Relaxed point defects in AlInSe3 (Cc)

Each is one defect in a periodic cell, named by the atoms that it adds and removes. Nearby atoms may have rearranged, and its site needn't be the most stable one. Unless it was free, the lattice is the bulk crystal's, which may come from another functional.

One Se vacancy (Al10In10Se29, charge +2), relaxed in r2SCAN:
49
Lattice="4.1597 7.0445 -6.2717 -12.2958 0 -0.0014 1.9882 10.5668 6.2724" pbc="T T T"
Al -8.131 7.609 -3.886
In -4.116 7.515 -3.729
Se 4.425 9.959 -3.692
Se -1.797 6.443 -3.598
In 2.025 4.023 -3.384
In 2.086 11.1 -3.364
Se 2.018 6.725 -3.254
Se -4.042 10.162 -3.201
Se -0.149 9.778 -3.03
Se -6.27 6.35 -2.902
Al -4.018 10.635 -0.895
Al -4.028 2.957 -0.798
Al 1.903 6.503 -0.836
Al 2.073 13.547 -0.799
Se -10.029 4.17 -0.55
Se -3.824 14.669 -0.622
Se -3.777 0.6 -0.486
Se 2.358 11.197 -0.54
In -6.7 6.144 -0.262
In -6.235 13.65 -0.274
In 0.039 17.057 -0.294
In -0.065 2.989 -0.237
In 0.047 10.018 -0.241
Se -8.419 0.742 -0.053
Se -6.276 3.56 -0.087
Se -0.218 7.36 -0.096
Se -6.196 10.856 -0.112
Se -0.064 14.418 -0.061
Se -0.012 0.278 -0.038
Se -8.615 7.829 0.037
Se -2.321 4.319 0.11
Se -2.155 11.422 0.14
Se 3.811 14.891 0.094
Al -6.05 3.996 2.295
Se -5.928 6.421 2.296
Al -0.033 7.58 2.332
Al -6.087 11.142 2.337
Al -0.01 14.631 2.372
Se -5.908 13.509 2.542
Se 0.268 9.938 2.58
In -8.306 7.585 2.844
Se -8.256 10.269 2.978
In -2.039 11.079 3.008
Se -2.167 6.738 3.051
Se -2.149 13.764 3.065
Se -10.542 6.263 3.214
Se -4.316 9.802 3.185
Se 1.757 13.305 3.25
Al -8.244 9.98 5.391

One Se vacancy (Al10In10Se29, charge -2), relaxed in r2SCAN:
49
Lattice="4.1597 7.0445 -6.2717 -12.2958 0 -0.0014 1.9882 10.5668 6.2724" pbc="T T T"
Se -1.96 6.436 -3.855
Al -8.226 7.51 -3.912
In -4.538 7.505 -3.907
Se 4.396 9.879 -3.654
In 2.058 4.069 -3.365
In 2.081 11.052 -3.366
Se 1.853 6.777 -3.254
Se -4.125 10.438 -3.324
Se -0.211 9.84 -3.033
Se -6.765 5.999 -2.908
Al -4.099 10.029 -0.966
Se -4.004 7.665 -0.908
Al -4.072 2.911 -0.831
Al 2.076 6.546 -0.824
Al 2.135 13.516 -0.778
Se -9.972 4.175 -0.546
Se 2.347 11.151 -0.531
Se -3.713 14.743 -0.399
In -6.276 6.553 -0.309
In -0.048 10.084 -0.254
In 0.01 2.945 -0.237
Se -6.222 10.948 -0.179
In -6.085 13.642 -0.169
Se -0.012 14.283 -0.159
Se -12.056 0.293 -0.062
Se -6.162 3.834 -0.056
Se -0.068 7.372 -0.072
Se -2.333 11.292 0.032
Se -2.274 4.187 0.101
Se 3.902 14.858 0.109
Se -8.508 7.851 0.171
Al -6.094 11.044 2.238
Al 0.034 14.678 2.22
Al 0.074 7.64 2.342
Al -6.139 4.141 2.352
Se -5.849 6.507 2.527
Se 0.228 9.999 2.58
Se -5.922 13.391 2.647
Se -4.326 9.656 2.943
In -2.158 11.075 2.9
Se -2.077 13.752 3.023
Se -2.027 6.699 3.058
In -8.148 7.652 3.064
Se 1.782 13.366 3.219
Se -10.438 6.396 3.286
Se -8.097 10.302 3.321
Se -2.115 11.126 5.66
In -4.715 10.045 5.86
Al -7.639 10.157 5.871

One Se vacancy (Al10In10Se29, charge +1, atomic moments summing to 0.6 μB), relaxed in r2SCAN:
49
Lattice="4.1597 7.0445 -6.2717 -12.2958 0 -0.0014 1.9882 10.5668 6.2724" pbc="T T T"
Al -8.109 7.581 -3.885
In -4.199 7.463 -3.743
Se -1.813 6.481 -3.611
Se -7.831 9.932 -3.626
In 2.082 4.092 -3.384
Se 1.996 6.771 -3.268
In 2.133 11.116 -3.337
Se -4.01 10.114 -3.17
Se -0.102 9.801 -2.981
Se -6.328 6.296 -2.901
Al -4.001 10.627 -0.888
Al 1.869 6.646 -0.827
Al 2.074 13.607 -0.804
Al -3.925 2.862 -0.736
Se -3.841 14.65 -0.688
Se -9.917 4.317 -0.502
Se 2.366 11.273 -0.509
In -7.24 5.82 -0.334
In -6.225 13.626 -0.291
In 0.068 17.125 -0.256
In 0.048 3.019 -0.173
In 0.066 10.037 -0.238
Se -8.442 0.735 -0.082
Se -0.31 7.375 -0.118
Se -6.179 10.864 -0.099
Se -0.003 0.299 -0.045
Se -6.146 3.29 -0.015
Se -8.751 8.062 0.027
Se -0.048 14.466 -0.044
Se -2.259 4.284 0.149
Se -2.144 11.445 0.143
Se 3.854 14.908 0.079
Se -6.081 6.336 2.135
Al -6.032 3.943 2.28
Al -0.065 7.582 2.306
Al -6.091 11.152 2.355
Al 0.047 14.664 2.385
Se 0.29 9.931 2.562
Se -5.885 13.519 2.551
In -8.365 7.587 2.737
Se -2.201 6.76 3.044
Se -8.258 10.283 2.977
In -2.023 11.077 2.985
Se -2.062 13.754 3.124
Se -10.588 6.255 3.182
Se -4.311 9.826 3.204
Se 1.837 13.372 3.273
Al -8.251 9.962 5.38
Se -1.683 11.053 5.745

One Se vacancy (Al10In10Se29, charge -1, atomic moments summing to 0.6 μB), relaxed in r2SCAN:
49
Lattice="4.1597 7.0445 -6.2717 -12.2958 0 -0.0014 1.9882 10.5668 6.2724" pbc="T T T"
Al -8.083 7.564 -3.905
Se -1.837 6.398 -3.834
Se 4.399 9.94 -3.678
In 2.041 4.064 -3.411
In -4.225 7.549 -3.423
In 2.049 11.048 -3.364
Se 2.01 6.774 -3.28
Se -4.139 10.391 -3.264
Se -0.228 9.803 -3.023
Se -6.508 6.114 -2.943
Al -4.097 10.071 -0.875
Al -4.117 2.904 -0.831
Al 2.095 6.546 -0.842
Al 2.083 13.557 -0.818
Se -9.967 4.181 -0.577
Se -3.898 7.709 -0.625
Se 2.31 11.192 -0.531
Se -3.756 14.666 -0.499
In 0.016 2.982 -0.256
In -6.22 6.531 -0.245
In -0.057 10.088 -0.235
Se -6.253 10.948 -0.194
In -6.157 13.645 -0.243
Se -0.061 14.343 -0.156
Se -6.214 3.831 -0.063
Se -0.054 7.375 -0.111
Se -11.908 0.327 -0.041
Se -2.306 4.157 0.098
Se -8.46 7.846 0.118
Se -2.325 11.335 0.073
Se 3.856 14.892 0.068
Al -6.131 11.087 2.212
Al 0.019 14.622 2.24
Al 0.029 7.618 2.31
Al -6.144 4.095 2.354
Se -5.881 6.458 2.564
Se 0.19 9.973 2.6
Se -5.928 13.44 2.588
In -2.197 11.044 2.91
Se -2.084 6.697 3.018
In -8.21 7.598 2.955
Se -4.418 9.689 3.013
Se -2.102 13.739 3.028
Se -10.489 6.347 3.228
Se -8.18 10.276 3.171
Se 1.788 13.328 3.207
Al -7.684 10.024 5.585
Se -2.241 11.118 5.671
In -4.819 10.081 5.923

One Al vacancy (Al9In10Se30, charge -3), loosely relaxed in r2SCAN:
49
Lattice="4.1597 7.0445 -6.2717 -12.2958 0 -0.0014 1.9882 10.5668 6.2724" pbc="T T T"
Se -1.704 6.43 -3.691
Se 4.25 9.956 -3.481
In 2.07 11.153 -3.459
In 1.915 4.085 -3.278
In -4.085 7.44 -3.306
Se -4.076 10.195 -3.258
Se 2.179 6.618 -3.206
Se -6.378 6.48 -3.062
Se -0.186 9.844 -3.084
Al 2.054 6.404 -0.889
Al -4.038 3.001 -0.836
Al -4.033 10.025 -0.844
Al 2.05 13.579 -0.83
Se -3.878 14.723 -0.613
Se -10.071 4.059 -0.451
In -6.225 6.552 -0.473
Se 2.277 11.253 -0.499
Se -3.823 7.711 -0.427
In -0.01 10.04 -0.283
In -0.047 17.138 -0.261
In -6.233 13.653 -0.234
Se -6.178 3.825 -0.123
Se -0.063 7.364 -0.104
Se -6.159 10.926 -0.141
Se -0.091 14.457 -0.133
Se -2.214 4.228 0.011
Se -2.266 11.347 0.048
Se -8.456 0.725 0.065
Se -8.517 7.743 0.116
Se 3.788 14.891 0.054
In 0.033 2.738 0.204
Al -6.136 4.071 2.295
Al -0.03 7.585 2.309
Al -6.125 11.138 2.274
Al 0.054 14.629 2.308
Se -5.942 6.416 2.538
Se 0.228 9.943 2.559
Se -6.011 13.486 2.567
In -8.292 7.53 2.828
In -2.089 11.117 2.868
Se -2.195 6.803 3.02
Se -8.218 10.223 2.969
Se -2.132 13.799 2.999
Se -10.569 6.286 3.231
Se -4.349 9.845 3.181
Se 1.727 13.267 3.186
Al -8.299 10.065 5.415
Se -1.852 11.202 5.703
Se 1.903 10.769 6.084

One Al vacancy (Al9In10Se30, charge -2, atomic moments summing to 0.6 μB), relaxed in r2SCAN:
49
Lattice="4.1597 7.0445 -6.2717 -12.2958 0 -0.0014 1.9882 10.5668 6.2724" pbc="T T T"
Se -1.783 6.452 -3.693
Se -7.761 9.901 -3.532
In -4.158 7.528 -3.377
In 1.939 4.102 -3.331
Se -4.014 10.259 -3.26
In 2.178 10.994 -3.338
Se 2.081 6.655 -3.208
Se -6.614 6.865 -3.054
Se -0.164 9.824 -3.068
Al 1.994 6.406 -0.887
Al -3.99 3.006 -0.814
Al -4.006 10.025 -0.842
Al 2.043 13.55 -0.826
Se -3.845 0.637 -0.56
Se -3.902 14.701 -0.627
Se -10.036 4.064 -0.478
Se -3.818 7.691 -0.486
Se 2.296 11.207 -0.49
In -6.248 6.644 -0.407
In -0.02 10.008 -0.252
In -0.056 17.14 -0.263
In -6.243 13.602 -0.238
Se -6.123 3.911 -0.149
Se -0.118 7.337 -0.097
Se -6.148 10.888 -0.127
Se -0.088 14.449 -0.123
Se -8.481 0.727 0.044
In 0.066 2.721 0.016
Se 3.791 14.869 0.04
Se -2.152 4.177 0.11
Se -8.59 7.745 0.144
Se -2.251 11.35 0.069
Al -6.065 4.118 2.281
Al -0.06 7.549 2.317
Al -6.128 11.119 2.291
Al 0.049 14.646 2.308
Se -5.933 6.472 2.532
Se 0.215 9.905 2.582
Se -6.001 13.482 2.556
In -8.32 7.505 2.846
In -2.093 11.118 2.884
Se -2.184 6.665 3.02
Se -8.236 10.215 2.962
Se -2.118 13.821 3.031
Se -10.602 6.224 3.221
Se -4.345 9.831 3.191
Se 1.743 13.289 3.181
Al -8.318 10.047 5.395
Se 1.888 10.754 6.098

One In vacancy (Al10In9Se30, charge -3), relaxed in r2SCAN:
49
Lattice="4.1597 7.0445 -6.2717 -12.2958 0 -0.0014 1.9882 10.5668 6.2724" pbc="T T T"
Al -8.104 7.499 -3.98
Se 4.35 9.891 -3.692
Se -1.889 6.361 -3.612
In 2.026 4.035 -3.368
Se -6.239 6.314 -3.355
In 2.03 11.049 -3.412
Se 2 6.727 -3.264
Se -4.085 10.237 -3.286
Se -0.233 9.819 -3.072
Al -4.048 9.957 -0.956
Al -4.105 2.999 -0.825
Al 2.104 6.512 -0.844
In -6.088 6.588 -0.823
Al 2.065 13.537 -0.803
Se -3.953 0.653 -0.506
Se -10.038 4.156 -0.543
Se 2.291 11.178 -0.537
Se -3.876 14.764 -0.497
In -0.064 2.963 -0.262
In -0.081 10.084 -0.287
Se -0.112 0.3 -0.159
In -6.172 13.568 -0.223
Se -8.536 0.907 -0.117
Se -6.159 3.992 -0.076
Se -0.027 7.386 -0.099
Se -3.958 7.782 -0.121
Se -6.16 10.925 -0.105
Se -0.045 14.39 -0.088
In -0.19 17.184 0.049
Se -2.293 4.288 0.054
Se -8.35 7.673 0.06
Se -2.338 11.299 0.102
Se 3.842 14.84 0.083
Al 0.05 7.6 2.326
Al -6.157 11.053 2.341
Al 0.075 14.661 2.322
Al -6.209 4.168 2.404
Se 0.176 9.95 2.603
Se -5.96 13.431 2.601
Se -5.814 6.421 2.865
In -8.137 7.447 2.908
Se -8.316 10.141 2.942
In -2.2 11.053 2.911
Se -2.074 6.7 3.042
Se -2.082 13.721 3.027
Se -10.489 6.294 3.212
Se 1.802 13.248 3.197
Se -4.417 9.787 3.316
Al -8.22 10.074 5.394

One In vacancy (Al10In9Se30, charge -2, atomic moments summing to 0.6 μB), relaxed in r2SCAN:
49
Lattice="4.1597 7.0445 -6.2717 -12.2958 0 -0.0014 1.9882 10.5668 6.2724" pbc="T T T"
Al -8.122 7.508 -3.994
Se 4.36 9.891 -3.7
Se -1.864 6.359 -3.566
In 2.024 4.034 -3.373
Se -6.255 6.3 -3.367
In 2.046 11.052 -3.402
Se 1.988 6.725 -3.272
Se -4.066 10.23 -3.252
Se -0.221 9.82 -3.063
Al 2.072 6.51 -0.851
Al -4.065 10.011 -0.911
Al -4.095 2.997 -0.818
In -6.194 6.534 -0.836
Al 2.079 13.543 -0.8
Se -3.93 0.646 -0.505
Se -10.034 4.159 -0.543
Se 2.302 11.185 -0.533
Se -3.848 14.736 -0.529
In -0.058 2.967 -0.268
In -0.062 10.082 -0.272
Se -0.103 0.292 -0.165
In -6.169 13.581 -0.236
Se -8.495 0.858 -0.082
Se -6.18 3.954 -0.073
Se -0.053 7.386 -0.101
Se -4.041 7.768 -0.103
Se -6.19 10.928 -0.111
Se -0.039 14.398 -0.077
Se -8.387 7.699 0.046
Se -2.293 4.289 0.061
Se -2.323 11.313 0.111
Se 3.853 14.853 0.081
In -0.129 17.15 0.079
Al 0.046 7.597 2.324
Al -6.16 11.081 2.327
Al 0.074 14.648 2.345
Al -6.182 4.152 2.396
Se 0.191 9.95 2.6
Se -5.947 13.452 2.598
Se -5.805 6.452 2.751
In -8.162 7.474 2.883
In -2.177 11.062 2.921
Se -2.075 6.702 3.045
Se -8.309 10.166 2.956
Se -2.091 13.732 3.036
Se -10.488 6.285 3.203
Se 1.806 13.237 3.196
Se -4.417 9.805 3.291
Al -8.221 10.049 5.401

One interstitial Se atom (Al10In10Se31, charge -2), relaxed in r2SCAN:
51
Lattice="4.1597 7.0445 -6.2717 -12.2958 0 -0.0014 1.9882 10.5668 6.2724" pbc="T T T"
Se -4.295 5.979 -5.156
Al -8.049 7.596 -3.849
Se 4.45 9.959 -3.669
In 2.098 4.1 -3.427
In 2.09 11.018 -3.362
Se 2.031 6.812 -3.304
Se -4.057 10.048 -3.213
Se -1.399 6.207 -3.12
In -3.733 7.367 -3.024
Se -0.205 9.824 -2.994
Se -6.386 6.326 -2.788
Se -8.461 1.349 -1.169
Al 1.976 6.605 -0.879
Se -3.949 14.634 -0.87
Al -4.076 2.859 -0.75
Al -4.111 10.043 -0.755
Al 2.098 13.487 -0.789
Se -10.032 4.281 -0.571
Se 2.348 11.125 -0.515
Se -4.101 0.498 -0.427
In -6.236 13.509 -0.398
In 0.023 2.93 -0.305
Se -3.875 7.699 -0.314
In -6.265 6.553 -0.165
In -0.041 10.122 -0.185
Se -6.163 3.824 -0.066
Se -0.144 7.45 -0.09
Se -12.186 0.278 -0.003
Se -8.543 7.881 0.039
Se -6.198 10.891 0
Se 0.036 14.335 -0.046
Se 3.848 14.861 -0.013
Se -2.277 4.13 0.137
Se -2.314 11.347 0.117
Al -6.152 4.015 2.333
Al -0.072 7.553 2.329
Se -5.86 13.657 2.295
Al 0.11 14.635 2.359
Se -6.07 6.374 2.57
Se 0.183 9.898 2.687
Al -6.238 11.289 2.701
In -8.452 7.564 2.755
Se -8.411 10.196 2.937
Se -2.19 6.655 3.046
In -2.16 10.996 2.963
Se -10.64 6.14 3.062
Se -4.418 9.677 3.057
Se -2.015 13.639 3.121
Se 1.903 13.229 3.184
Al -8.023 10.09 5.439
In -4.551 10.092 5.737

One interstitial Se atom (Al10In10Se31, charge -1, atomic moments summing to 0.7 μB), loosely relaxed in r2SCAN:
51
Lattice="4.1597 7.0445 -6.2717 -12.2958 0 -0.0014 1.9882 10.5668 6.2724" pbc="T T T"
Se -4.302 6.327 -5.339
Al -8.018 7.579 -3.863
Se 4.438 9.944 -3.659
In 2.051 4.064 -3.397
In 2.078 11.014 -3.352
Se 2.077 6.769 -3.275
Se -1.454 6.266 -3.23
Se -4.076 10.077 -3.184
Se -0.2 9.784 -3
In -3.765 7.415 -2.95
Se -6.304 6.313 -2.821
Al 2.005 6.561 -0.853
Al -4.093 2.929 -0.782
Al 2.088 13.487 -0.78
Se -3.988 14.653 -0.766
Al -4.093 10.053 -0.732
Se -10.049 4.23 -0.552
Se 2.333 11.13 -0.518
In -6.269 13.506 -0.362
In -0.024 2.957 -0.26
Se -3.858 7.712 -0.261
In -0.039 10.078 -0.197
In -6.236 6.531 -0.14
Se -0.126 7.404 -0.09
Se 0.063 0.296 -0.022
Se -6.193 3.829 -0.043
Se -6.206 10.875 0.008
Se 0.011 14.353 -0.026
Se 3.826 14.859 0.043
Se -2.304 4.193 0.133
Se -8.514 7.821 0.076
Se -2.289 11.381 0.083
Al -0.072 7.546 2.331
Al -6.146 4.005 2.369
Se -5.912 13.562 2.42
Al 0.102 14.633 2.395
Se -6.04 6.364 2.627
Al -6.223 11.154 2.595
Se 0.183 9.899 2.652
In -8.428 7.485 2.819
Se -8.43 10.143 2.884
In -2.14 11.069 2.882
Se -4.353 9.645 3.024
Se -10.653 6.134 3.118
Se -2.188 6.653 3.063
Se -2.073 13.739 3.077
Se 1.854 13.215 3.218
Se -6.418 11.893 5.071
Al -8.136 10.106 5.32
In -4.365 10.001 5.688
Se -2.017 11.124 5.758

One interstitial Al atom (Al11In10Se30, charge +3), relaxed in r2SCAN:
51
Lattice="4.1597 7.0445 -6.2717 -12.2958 0 -0.0014 1.9882 10.5668 6.2724" pbc="T T T"
Al -8.035 7.528 -3.925
Se -1.701 6.411 -3.694
In -4.091 7.4 -3.41
In 1.988 11.11 -3.368
Se 2.076 6.689 -3.194
Se -7.908 9.828 -3.188
Se -4.074 10.265 -3.185
Se -6.34 6.145 -3.074
Se -0.251 9.786 -3.071
Al 2.052 13.574 -0.914
Al -4.049 2.953 -0.812
Al 2.056 6.538 -0.768
In -0.161 2.915 -0.668
Al -4.093 10.038 -0.671
Se -3.846 7.676 -0.624
Se 2.275 11.234 -0.57
Se -3.821 14.709 -0.599
In -6.174 6.522 -0.278
In -0.068 10.088 -0.268
In -0.011 17.126 -0.259
Se -10.14 4.144 -0.196
Se -0.122 7.358 -0.222
Se -0.064 14.436 -0.164
Se 3.955 14.902 -0.222
Se -0.049 0.36 -0.056
Se -6.194 3.837 -0.111
Se -6.237 10.932 -0.039
In -6.053 13.57 -0.005
Se -8.44 0.78 0.129
Se -2.223 4.22 0.116
Se -8.446 7.795 0.111
Se -2.316 11.383 0.09
Al -10.313 4.13 2.177
Al -0.109 7.57 2.168
Al -0.019 14.648 2.245
Al -6.07 4.155 2.271
Al -6.188 11.141 2.401
In 3.95 14.72 2.382
Se 0.23 9.889 2.537
Se -5.857 6.491 2.553
Se -6.045 13.529 2.734
Se -2.214 6.732 2.933
In -8.183 7.611 2.865
In -2.103 11.07 2.888
Se 1.857 13.31 2.997
Se -2.099 13.763 3.041
Se -8.332 10.275 3.052
Se -10.553 6.303 3.172
Se -4.396 9.846 3.23
Al -8.208 10.046 5.465
Se -1.818 11.172 5.713

One interstitial Al atom (Al11In10Se30, charge +2, atomic moments summing to 0.6 μB), loosely relaxed in r2SCAN:
51
Lattice="4.1597 7.0445 -6.2717 -12.2958 0 -0.0014 1.9882 10.5668 6.2724" pbc="T T T"
Al -8.023 7.472 -3.987
Se -1.699 6.391 -3.689
In 1.941 11.127 -3.463
In -4.079 7.398 -3.397
Se -7.91 9.829 -3.346
Se 2.104 6.695 -3.175
Se -4.091 10.264 -3.181
Se -6.322 6.136 -3.063
Se -0.286 9.774 -3.083
Al 2.058 13.558 -0.898
Al -4.117 2.99 -0.807
Al 2.15 6.587 -0.746
Al -4.105 10.045 -0.677
Se -3.85 7.688 -0.616
Se 2.263 11.21 -0.635
Se -3.765 14.646 -0.621
Se -3.835 0.634 -0.547
In -0.184 2.931 -0.466
In -6.182 6.51 -0.288
In -0.071 10.074 -0.281
Se -9.955 4.254 -0.207
Se -0.063 7.361 -0.205
Se -0.062 14.421 -0.153
Se 3.935 14.885 -0.172
In -0.02 17.109 -0.246
Se -0.075 0.15 -0.068
Se -6.295 3.817 -0.134
Se -6.239 10.959 -0.051
In -6.041 13.608 -0.003
Se -8.456 0.75 0.138
Se -2.417 4.365 0.098
Se -8.375 7.916 0.084
Se -2.315 11.361 0.103
Al -10.279 4.166 2.117
Al -6.098 4.127 2.241
Al -0.089 7.588 2.185
Al 0.001 14.614 2.27
Al -6.186 11.149 2.395
Se -5.849 6.459 2.532
Se 0.244 9.91 2.544
In 3.912 14.699 2.451
Se -6.045 13.533 2.731
In -8.163 7.617 2.834
In -2.095 11.07 2.912
Se -2.195 6.769 2.954
Se -2.114 13.757 3.03
Se -8.314 10.268 3.075
Se 1.84 13.297 3.052
Se -10.532 6.318 3.178
Se -4.399 9.847 3.229
Al -8.22 9.981 5.494

One interstitial In atom (Al10In11Se30, charge +3), loosely relaxed in r2SCAN:
51
Lattice="4.1597 7.0445 -6.2717 -12.2958 0 -0.0014 1.9882 10.5668 6.2724" pbc="T T T"
Al -8.084 7.419 -3.95
Se -1.711 6.334 -3.704
In -4.103 7.299 -3.416
In 2.026 11.049 -3.363
Se 2.026 6.599 -3.236
Se -6.366 6.06 -3.085
Se -8.002 9.656 -3.074
Se -0.187 9.724 -3.062
Se -3.926 10.109 -3.134
Al 2.042 13.537 -0.918
Al -4.039 2.905 -0.814
Al 2.032 6.463 -0.813
In -0.189 2.845 -0.741
Se -3.86 7.559 -0.608
Al -4.047 9.928 -0.628
Se -3.807 14.666 -0.561
Se 2.295 11.214 -0.53
Se -10.145 4.055 -0.38
In -6.197 6.443 -0.283
In -0.028 17.085 -0.266
Se -0.119 7.314 -0.207
In -0.03 10.046 -0.25
Se -0.088 14.393 -0.2
Se 3.941 14.86 -0.216
Se -0.06 0.303 -0.083
Se -6.185 3.767 -0.095
Se -6.197 10.858 -0.06
In -6.059 13.513 -0.037
Se -8.457 0.738 0.132
Se -2.206 4.168 0.104
Se -8.47 7.678 0.127
Se -2.295 11.309 0.111
In -10.297 4.021 2.176
Al -0.101 7.544 2.181
Al -0.045 14.58 2.208
Al -6.002 4.09 2.281
Al -6.183 11.082 2.379
In 3.921 14.621 2.373
Se -5.834 6.428 2.563
Se 0.234 9.854 2.562
Se -6.056 13.467 2.708
Se -2.196 6.668 2.925
In -8.145 7.555 2.898
In -2.102 11.02 2.901
Se 1.813 13.208 2.939
Se -8.322 10.209 3.04
Se -2.118 13.709 3.04
Se -10.537 6.353 3.235
Se -4.397 9.794 3.226
Al -8.212 9.993 5.459
Se -1.828 11.121 5.721

One interstitial In atom (Al10In11Se30, charge +1), loosely relaxed in r2SCAN:
51
Lattice="4.1597 7.0445 -6.2717 -12.2958 0 -0.0014 1.9882 10.5668 6.2724" pbc="T T T"
Al -8.257 7.469 -4.228
Se 4.143 9.888 -4.13
Se -1.791 6.378 -3.724
In 1.915 11.174 -3.576
In -4.147 7.501 -3.495
In 1.972 4.021 -3.399
Se 1.956 6.709 -3.291
Se -4.105 10.2 -3.22
Se -6.469 6.341 -3.119
Se -0.183 9.724 -3.119
In -6.963 9.222 -1.677
Al -4.121 3.005 -0.893
Al 2.02 6.405 -0.88
Al 2.126 13.52 -0.873
Al -3.907 9.98 -0.804
Se 2.44 11.152 -0.73
Se -3.778 0.674 -0.554
In -0.26 2.978 -0.577
Se -10.141 4.068 -0.615
Se -3.908 7.589 -0.607
Se -3.734 14.754 -0.479
In 0.133 10.005 -0.254
In 0.038 17.092 -0.264
In -6.132 13.797 -0.165
Se -0.034 14.377 -0.189
Se -6.291 3.755 -0.129
Se -2.416 4.446 -0.105
In -6.169 6.376 -0.107
Se -0.047 7.345 -0.102
Se -8.395 0.795 0.025
Se -5.815 11.173 0.109
Se -2.12 11.256 0.057
Se 3.813 14.886 0.089
Se -8.501 7.572 0.217
Al -0.07 14.598 2.221
Al -6.127 3.972 2.309
Al 0.093 7.57 2.325
Al -6.021 11.212 2.504
Se -5.855 6.327 2.639
Se 0.352 9.925 2.569
Se -5.942 13.592 2.676
In -2.007 11.048 2.882
Se -2.197 13.736 2.949
Se -2.094 6.788 2.981
Se -8.16 10.205 2.975
Se 1.706 13.232 3.035
In -8.174 7.487 3.053
Se -10.481 6.265 3.333
Se -4.284 9.797 3.253
Al -8.166 10.048 5.4
Se 1.909 10.774 5.942

One interstitial In atom (Al10In11Se30, charge +2, atomic moments summing to 0.7 μB), loosely relaxed in r2SCAN:
51
Lattice="4.1597 7.0445 -6.2717 -12.2958 0 -0.0014 1.9882 10.5668 6.2724" pbc="T T T"
Al -8.285 7.522 -4.227
Se 4.2 9.931 -3.969
Se -1.765 6.378 -3.734
In 2.004 4.019 -3.464
In -4.096 7.51 -3.492
In 1.912 11.184 -3.521
Se 1.943 6.713 -3.326
Se -4.112 10.189 -3.214
Se -0.182 9.716 -3.094
Se -6.487 6.529 -3.01
In -7.124 9.16 -1.609
Al -4.089 2.976 -0.883
Al 2.021 6.413 -0.922
Al 2.104 13.546 -0.885
Al -3.878 9.956 -0.805
Se 2.41 11.176 -0.696
In -0.182 2.986 -0.636
Se -10.092 4.068 -0.64
Se -3.833 7.576 -0.583
Se -3.795 14.779 -0.432
In -6.187 13.743 -0.253
In 0.017 17.076 -0.291
In 0.097 10.013 -0.247
Se -0.06 14.376 -0.197
Se -6.248 3.774 -0.11
Se -2.335 4.351 -0.054
Se -0.035 7.34 -0.118
Se -8.397 0.799 0.026
In -6.069 6.379 0.001
Se -5.908 11.045 0.012
Se 3.816 14.912 0.036
Se -2.151 11.298 0.056
Se -8.46 7.565 0.189
Al -0.058 14.6 2.215
Al -6.129 3.961 2.334
Al 0.088 7.57 2.306
Al -6.065 11.155 2.464
Se 0.329 9.925 2.557
Se -5.927 13.532 2.583
Se -5.86 6.324 2.705
In -2.032 11.056 2.875
Se -2.099 6.79 2.969
Se -8.21 10.2 2.973
Se 1.744 13.235 2.991
Se -2.18 13.754 2.969
In -8.154 7.514 3.128
Se -4.307 9.778 3.207
Se -10.453 6.253 3.269
Al -8.183 10.075 5.41
Se -1.81 11.205 5.696
Se 1.891 10.849 5.95

Se in place of one Al atom (Al9In10Se31, charge +3), loosely relaxed in r2SCAN:
50
Lattice="4.1597 7.0445 -6.2717 -12.2958 0 -0.0014 1.9882 10.5668 6.2724" pbc="T T T"
Al -1.922 11.035 -3.899
Se -7.938 7.611 -3.814
Se -1.6 6.424 -3.706
Se 4.722 10.975 -3.689
In 1.996 3.926 -3.472
In -3.986 7.498 -3.389
Se 2.114 6.811 -3.334
In 2.087 11.332 -3.295
Se -6.351 5.985 -3.237
Se -4.066 10.185 -3.214
Se -0.063 9.821 -3.047
Al -4.077 2.975 -0.816
Al 2.078 6.508 -0.823
Al -4.059 9.977 -0.788
Al 2.001 13.615 -0.799
Se -9.956 4.151 -0.713
Se -4.09 14.602 -0.731
Se -3.877 7.569 -0.63
Se 2.337 11.272 -0.505
In -0.075 3.267 -0.434
In -0.001 10.083 -0.27
In 0.001 17.063 -0.288
Se -0.079 7.348 -0.193
Se -6.235 3.778 -0.066
Se -6.242 10.751 -0.08
In -6.319 13.401 -0.09
Se -0.148 14.395 -0.077
Se -0.028 0.494 0.019
In -6.123 6.421 -0.041
Se -8.451 0.659 0.131
Se -8.401 7.753 0.074
Se -2.3 11.311 0.095
Se 3.835 14.895 0.081
Se -2.338 4.292 0.154
Al -0.215 7.58 2.228
Al -6.172 11.021 2.35
Al -0.014 14.651 2.331
Se 0.237 9.881 2.562
Se -5.947 13.388 2.608
Se -5.905 6.368 2.68
In -8.249 7.5 2.812
In -2.132 11.083 2.859
Se -2.354 6.906 3.046
Se -8.344 10.212 3.038
Se -2.176 13.869 3.051
Se -10.842 6.074 3.216
Se -4.382 9.766 3.224
Se 1.713 13.221 3.205
Al -8.222 9.965 5.439
Se -1.827 11.186 5.642
